Relaxed surfaces of AlIr2O6 (P321)

Miller indices refer to the conventional cell with roughly a = 8.6 Å, c = 4.3 Å. A slab's termination, or an adsorbate's site, needn't be the most stable one. Unless it was free, the lattice is the bulk crystal's, which may come from another functional.

A (11-21) slab (12 Al, 24 Ir and 72 O atoms, net moment 23.1 μB), relaxed in r2SCAN with the first 43 atoms held:
108
Lattice="9.5069 0 0 -1.9009 9.315 0 0 0 26.2556" pbc="T T F"
Al 0.965 8.944 10.936
O 6.817 1.998 11.102
O 3.037 4.911 11.092
O -0.669 8.075 11.224
Ir 6.291 0.088 11.378
Ir -1.171 6.181 11.378
Ir 2.488 3.047 11.491
O 7.807 4.296 11.543
O 2.043 1.113 11.735
O 4.059 7.473 11.691
Ir 5.97 3.589 11.876
Ir 2.323 6.567 11.876
Ir 0.266 0.325 11.999
O 0.594 5.69 12.178
O 6.106 8.789 12.16
O 4.243 2.681 12.296
Al 5.705 6.987 12.418
O 8.916 2.025 12.6
O 1.524 8.218 12.573
O 5.226 5.209 12.707
O 7.391 6.549 13.083
O 5.581 0.456 13.173
O 1.654 3.414 13.271
O 6.386 2.859 13.649
O 2.649 5.759 13.672
O -1.095 8.991 13.775
Al 4.768 1.958 13.943
Al 0.938 5.03 13.9
O -0.788 4.327 14.109
O 4.939 7.24 14.098
O 3.134 1.089 14.231
Ir 8.193 2.417 14.385
Ir 0.73 8.51 14.385
Ir 4.39 5.376 14.498
O 0.201 6.625 14.549
O 7.861 0.487 14.698
O 3.945 3.442 14.741
Ir 7.872 5.918 14.882
Ir 4.225 8.896 14.882
Ir 2.167 2.654 15.005
O 0.402 1.803 15.166
O 2.496 8.019 15.185
O 6.145 5.01 15.302
O -0.288 4.999 7.258
O 5.304 8.028 7.315
O 0.735 7.378 7.528
O 8.398 0.988 7.584
O 4.676 4.218 7.761
Al 6.737 0.356 7.991
O 2.961 9.013 8.002
O 1.05 2.543 8.08
Al -0.828 6.581 8.053
O 6.922 5.779 8.178
O 5.881 1.938 8.296
Ir 6.386 3.868 8.423
Ir 2.378 7.127 8.395
Ir 0.517 0.795 8.493
O 7.755 8.086 8.545
O 2.13 5.131 8.569
Ir 0.398 4.185 8.812
Ir 4.07 1.26 8.899
Ir 5.942 7.303 8.917
O 4.141 6.476 9.102
O 8.177 3.323 9.161
O 2.32 0.371 9.281
Al 3.76 4.664 9.32
O -0.335 5.859 9.624
O 5.119 9 9.627
O 3.3 2.879 9.691
O 5.449 4.236 10.098
O 1.765 7.422 10.184
O 9.224 1.052 10.269
O 4.482 0.502 10.629
O 0.749 3.418 10.636
O 6.514 6.671 10.725
Al 8.542 2.715 10.902
Al -0.005 0.035 15.413
O 5.329 1.237 15.585
O 1.344 4.344 15.627
O 7.147 7.565 15.67
O -0.2 8.898 16.078
O 7.515 2.854 16.158
O 3.513 5.782 16.24
O 2.734 1.995 16.74
O 8.287 5.249 16.665
O 4.558 8.095 16.674
Al 6.673 4.347 17.02
Al 2.796 7.432 16.996
O 8.741 0.258 17.087
O 5.035 3.469 17.265
Ir 0.575 4.749 17.344
O 1.055 6.692 17.278
Ir 4.572 1.56 17.442
Ir 6.319 7.686 17.423
O 2.064 8.988 17.651
Ir 7.95 1.951 17.826
O 5.83 5.799 17.83
O 0.266 2.817 17.868
Ir 0.105 8.369 17.902
Ir 3.997 5.038 17.954
O 6.309 1.102 18.121
Al 1.988 2.304 18.336
O 2.244 4.17 18.279
O -1.532 7.513 18.318
O 7.334 3.571 18.538
O 3.342 6.653 18.594
O 1.554 0.607 18.824
O 3.687 2.065 19.028

A (11-21) slab (12 Al, 24 Ir and 72 O atoms, net moment 22 μB), relaxed in r2SCAN with the first 43 atoms held:
108
Lattice="9.5069 0 0 -1.9009 9.315 0 0 0 26.2476" pbc="T T F"
O 1.135 2.582 10.994
O 3.015 8.984 11.004
O 6.936 5.746 11.126
Ir 6.434 3.852 11.28
Ir 2.488 7.074 11.28
Ir 0.587 0.718 11.393
O 5.905 1.967 11.444
O 2.157 5.144 11.593
O 7.747 8.099 11.637
Ir 4.068 1.26 11.778
Ir 0.421 4.238 11.778
Ir 5.97 7.311 11.901
O 8.199 3.361 12.08
O 4.204 6.46 12.062
O 2.341 0.352 12.198
Al 3.803 4.658 12.32
O -0.378 5.889 12.475
O 5.113 9.011 12.502
O 3.324 2.88 12.609
O 5.489 4.22 12.985
O 1.778 7.442 13.075
O 9.259 1.085 13.173
O 4.485 0.53 13.55
O 0.747 3.43 13.574
O 6.511 6.662 13.677
Al 8.543 2.701 13.802
Al 0.965 8.944 13.844
O 6.817 1.998 14.011
O 3.037 4.911 14
O -0.669 8.075 14.133
Ir 6.291 0.088 14.286
Ir -1.171 6.181 14.286
Ir 2.488 3.047 14.4
O 7.807 4.296 14.451
O 2.043 1.113 14.643
O 4.059 7.473 14.6
Ir 5.97 3.589 14.784
Ir 2.323 6.567 14.784
Ir 0.266 0.325 14.907
O 0.594 5.69 15.087
O 6.106 8.789 15.068
O 4.243 2.681 15.204
Al 5.705 6.987 15.326
O 3.414 5.72 7.2
O 8.285 4.803 7.342
O 4.586 8.02 7.49
O 2.855 1.938 7.662
O 8.648 0.264 7.938
O 1.026 6.691 7.893
Al 2.932 7.351 7.882
O 5.153 3.476 8.032
Al 6.773 4.423 8.15
O 2.093 8.939 8.206
Ir 4.556 1.547 8.328
Ir 0.478 4.77 8.281
O 0.285 2.786 8.413
Ir 6.215 7.839 8.402
O 5.83 5.843 8.547
Ir 8.133 1.842 8.804
Ir 4.042 4.99 8.813
Ir 0.285 8.251 8.811
O 2.257 4.159 8.996
O 6.327 1.028 9.086
Al 1.909 2.339 9.225
O -1.483 7.364 9.169
O 7.339 3.511 9.545
O 3.197 6.663 9.517
O 1.421 0.563 9.591
O 3.584 1.922 10.004
O -0.128 5.097 10.074
O 5.421 8.057 10.176
O 0.67 7.488 10.536
O 8.333 1.089 10.61
O 4.613 4.337 10.624
Al 6.615 0.381 10.807
Al -0.968 6.628 10.835
O 1.521 8.222 15.484
O 8.888 1.996 15.554
O 5.238 5.225 15.57
O 7.405 6.572 15.985
O 5.614 0.522 16.06
O 1.61 3.445 16.135
O 6.364 2.93 16.579
O 2.651 5.757 16.577
O -1.069 8.97 16.636
Al 4.774 2.021 16.915
Al 0.878 5.094 16.881
O 4.936 7.238 16.986
O -0.86 4.393 17.092
O 3.13 1.134 17.161
Ir 4.412 5.351 17.329
Ir 0.762 8.536 17.342
Ir 8.151 2.451 17.396
O 0.159 6.65 17.549
O 3.918 3.468 17.731
Ir 4.126 8.918 17.725
O 7.863 0.468 17.772
Ir 2.095 2.701 17.849
Ir 7.705 6.024 17.798
O 2.493 8.048 18.005
O 0.369 1.797 18.169
O 6.063 5.193 18.214
Al -1.825 9.267 18.234
O 5.349 1.186 18.44
O 1.419 4.303 18.483
O 7.259 7.572 18.727
O -0.119 9.024 18.926
O 7.542 2.88 18.982

A (10-10) slab (6 Al, 12 Ir and 36 O atoms, net moment 9.3 μB), relaxed in r2SCAN:
54
Lattice="4.252 0 0 0 8.5031 0 0 0 28.3776" pbc="T T F"
O 3.268 7.236 7.141
O 2.811 1.483 7.172
O 3.055 4.386 7.271
Ir 4.077 5.792 7.999
Al 2.262 8.48 8.061
Ir 2.172 2.933 8.162
O 1.178 7.084 8.701
O 1.097 1.317 8.847
O 0.945 4.313 8.903
O 3.18 8.379 9.624
O 3.22 2.829 9.79
O 3.283 5.587 9.76
Ir 0.008 1.291 10.493
Al 0.052 4.227 10.518
Ir 2.116 6.963 10.498
O 1.004 2.837 11.246
O 0.997 5.588 11.352
O 1.087 8.383 11.373
O 3.11 1.313 12.106
O 3.282 4.277 12.081
O 3.086 7.083 12.246
Ir 2.137 2.88 12.861
Al 2.098 8.494 12.964
Ir 4.25 5.714 13.053
O 1.09 1.417 13.646
O 1.157 4.325 13.831
O 1.076 7.196 13.853
O 3.095 0.074 14.547
O 3.176 2.944 14.524
O 3.162 5.668 14.732
Ir 0.002 1.462 15.324
Al 2.154 4.243 15.414
Ir 2.115 7.132 15.516
O 1.166 2.832 16.132
O 0.97 0.025 16.296
O 1.142 5.564 16.272
O 3.255 1.337 17.026
O 3.165 4.131 17.005
O 3.248 7.088 17.132
Ir 2.136 2.712 17.88
Ir 4.244 5.542 17.885
Al 4.2 8.479 17.859
O 0.969 1.336 18.617
O 1.032 7.081 18.587
O 1.072 4.128 18.754
O 3.307 0.061 19.475
O 3.155 5.569 19.531
O 3.074 2.832 19.676
Ir 2.08 7.185 20.216
Al 1.99 4.229 20.316
Ir 0.175 1.54 20.378
O 1.197 0.134 21.107
O 0.984 2.984 21.237
O 1.441 5.735 21.206

A (10-11) slab (9 Al, 18 Ir and 54 O atoms, net moment 13.7 μB), relaxed in r2SCAN with the first 33 atoms held:
81
Lattice="8.5031 0 0 4.2515 8.5033 0 0 0 25.2603" pbc="T T F"
O 4.372 4.47 10.736
O 7.154 4.479 10.849
Ir 7.033 6.458 10.842
O 9.896 4.413 10.887
O 7.078 8.455 10.944
O 9.808 8.274 11.048
O 4.166 8.323 11.097
Al 4.252 1.048 11.476
Ir 1.359 1.15 11.452
O 2.926 2.298 11.913
O 5.662 2.17 11.987
O 8.459 2.39 12.055
Ir 2.941 4.252 12.116
Al 8.503 4.252 12.116
O 8.459 6.115 12.176
O 5.662 6.334 12.245
O 11.429 6.207 12.319
Ir 9.862 7.354 12.78
Al 4.252 7.456 12.756
O 4.166 0.182 13.135
O 1.305 0.23 13.184
O 7.078 0.05 13.288
O 9.896 4.092 13.345
Ir 7.033 2.047 13.389
O 7.154 4.026 13.383
O 4.372 4.035 13.496
Ir 5.785 5.315 13.957
O 4.372 6.596 14.418
Ir 2.781 0.081 14.524
O 7.154 6.605 14.531
O 2.826 2.077 14.626
O 9.896 6.539 14.569
O 5.556 1.897 14.73
O 7.279 2.592 6.896
O 1.509 2.152 7.196
O 7.114 6.393 7.192
Ir 7.034 4.379 7.344
O 4.418 6.113 7.379
O 9.673 6.059 7.393
Ir 5.611 7.489 7.819
Al 8.561 7.41 7.94
O 3.017 0.196 8.04
Al 8.483 2.067 8.205
O 8.42 0.212 8.292
O 9.966 8.461 8.32
Ir 2.866 2.098 8.486
O 8.517 3.919 8.507
O 5.585 4.08 8.528
O 2.885 4.055 8.626
Al 4.226 5.32 9.039
Ir 9.864 5.219 9.063
O 8.428 6.542 9.509
O 5.578 6.566 9.514
O 1.326 1.88 9.643
O 7.128 1.891 9.576
O 11.343 6.413 9.577
Ir 11.257 8.419 9.665
O 4.366 1.908 9.816
Ir 5.793 3.17 10.278
O 8.381 1.947 14.813
Al 4.211 3.155 15.187
Ir 9.843 3.276 15.157
O 2.891 4.405 15.614
O 5.587 4.368 15.679
O 8.505 4.59 15.752
Ir 11.41 6.371 15.838
Al 8.533 6.43 15.856
O 8.407 8.265 15.924
O 1.499 0.078 15.982
O 11.433 8.339 16.115
Ir 5.593 0.998 16.427
Al 8.544 1.14 16.563
O 4.351 2.3 16.862
O 9.67 2.559 16.857
Ir 7.02 4.097 16.882
O 9.965 6.33 17.032
O 7.053 2.158 17.112
O 7.121 6.098 17.086
O 4.245 6.099 17.199
Ir 5.582 7.278 17.435
O 0.409 0.209 18.131

A (20-21) slab (12 Al, 24 Ir and 72 O atoms, net moment 25.5 μB), relaxed in r2SCAN with the first 43 atoms held:
108
Lattice="8.5031 0 0 4.2515 11.2492 0 0 0 25.3964" pbc="T T F"
O 8.459 8.209 10.903
O 5.662 8.438 10.896
O 11.429 8.342 11.008
Al 4.252 9.666 11.012
O 5.556 11.013 10.998
O 8.418 10.951 10.968
Ir 9.862 9.577 11.068
O 11.329 10.876 11.155
Ir 2.941 6.429 11.456
Al 8.503 6.429 11.456
O 2.826 1.981 11.756
Ir 1.359 3.28 11.844
O 5.556 1.845 11.914
O 8.418 1.906 11.944
Al 4.252 3.192 11.9
O 2.926 4.516 11.904
O 5.662 4.419 12.015
O 8.459 4.649 12.008
Ir 2.781 0.061 12.314
O 7.154 6.63 12.727
O 9.896 6.679 12.67
O 4.372 6.675 12.831
Ir 5.785 8.036 12.848
O 4.372 9.397 12.864
O 7.154 9.442 12.968
O 9.896 9.393 13.026
Ir 7.033 4.761 13.381
O 4.208 0.174 13.687
O 1.411 0.403 13.68
O 7.178 0.307 13.791
Al 8.503 1.631 13.795
O 4.166 2.916 13.751
O 1.305 2.978 13.782
Ir 5.611 1.542 13.851
O 7.078 2.842 13.939
Al 8.503 9.643 14.239
Ir 11.444 9.643 14.239
O 2.826 5.195 14.54
Ir 9.862 6.495 14.627
O 5.556 5.059 14.697
O 8.418 5.121 14.728
Al 4.252 6.406 14.683
O 2.926 7.73 14.687
O 7.135 0.11 7.248
O 4.58 0.195 7.295
O 7.182 2.742 7.31
O 4.375 2.876 7.344
Ir 5.765 1.618 7.376
O 1.531 2.805 7.482
O 8.658 4.94 7.913
Ir 11.268 9.67 7.99
O 2.919 5.156 8.124
O 11.338 7.648 8.131
O 5.567 5.159 8.207
O 5.628 7.68 8.243
O 8.432 7.667 8.235
Ir 9.743 6.338 8.321
Al 4.261 6.473 8.369
Al 8.538 3.208 8.524
Ir 2.949 3.195 8.618
O 7.053 9.99 8.881
Ir 1.367 0.087 9.108
O 2.944 1.272 9.1
O 9.736 9.739 9.14
O 4.299 9.867 9.113
Al 8.47 11.178 9.093
O 8.472 1.437 9.223
O 5.66 1.147 9.303
Ir 7.018 8.051 9.481
O 7.161 3.423 9.844
O 1.403 3.48 9.873
O 4.353 3.465 10.043
Ir 5.784 4.811 10.039
O 4.372 6.195 10.148
O 7.195 6.19 10.151
O 9.936 6.191 10.232
Ir 7.051 1.566 10.591
O 5.667 7.609 14.802
O 8.428 7.877 14.839
Ir 2.763 3.307 15.152
O 9.899 9.835 15.49
O 7.126 9.874 15.525
O 4.317 9.903 15.621
Ir 1.503 0.018 15.686
O 8.629 1.395 15.669
O 5.633 1.344 15.801
O 2.878 1.451 15.94
Ir 7.009 7.978 16.188
O 4.216 3.423 16.516
O 1.505 3.732 16.486
Al 8.661 4.906 16.496
O 4.195 5.942 16.457
Ir 5.732 4.734 16.588
O 9.932 6.347 16.667
O 7.371 3.638 16.829
O 7.166 6.051 16.872
Ir 7.135 1.702 16.988
Al 4.347 1.688 17.052
Ir 3.158 7.153 17.405
Al 4.084 9.836 17.441
Ir 9.494 9.925 17.39
O 8.194 8.566 17.541
O 11.242 11.09 17.508
O 4.811 8.158 17.636
O 5.474 10.976 17.557
O 4.165 0.066 17.847
O 10.994 8.826 18.005
O 5.721 2.146 18.177
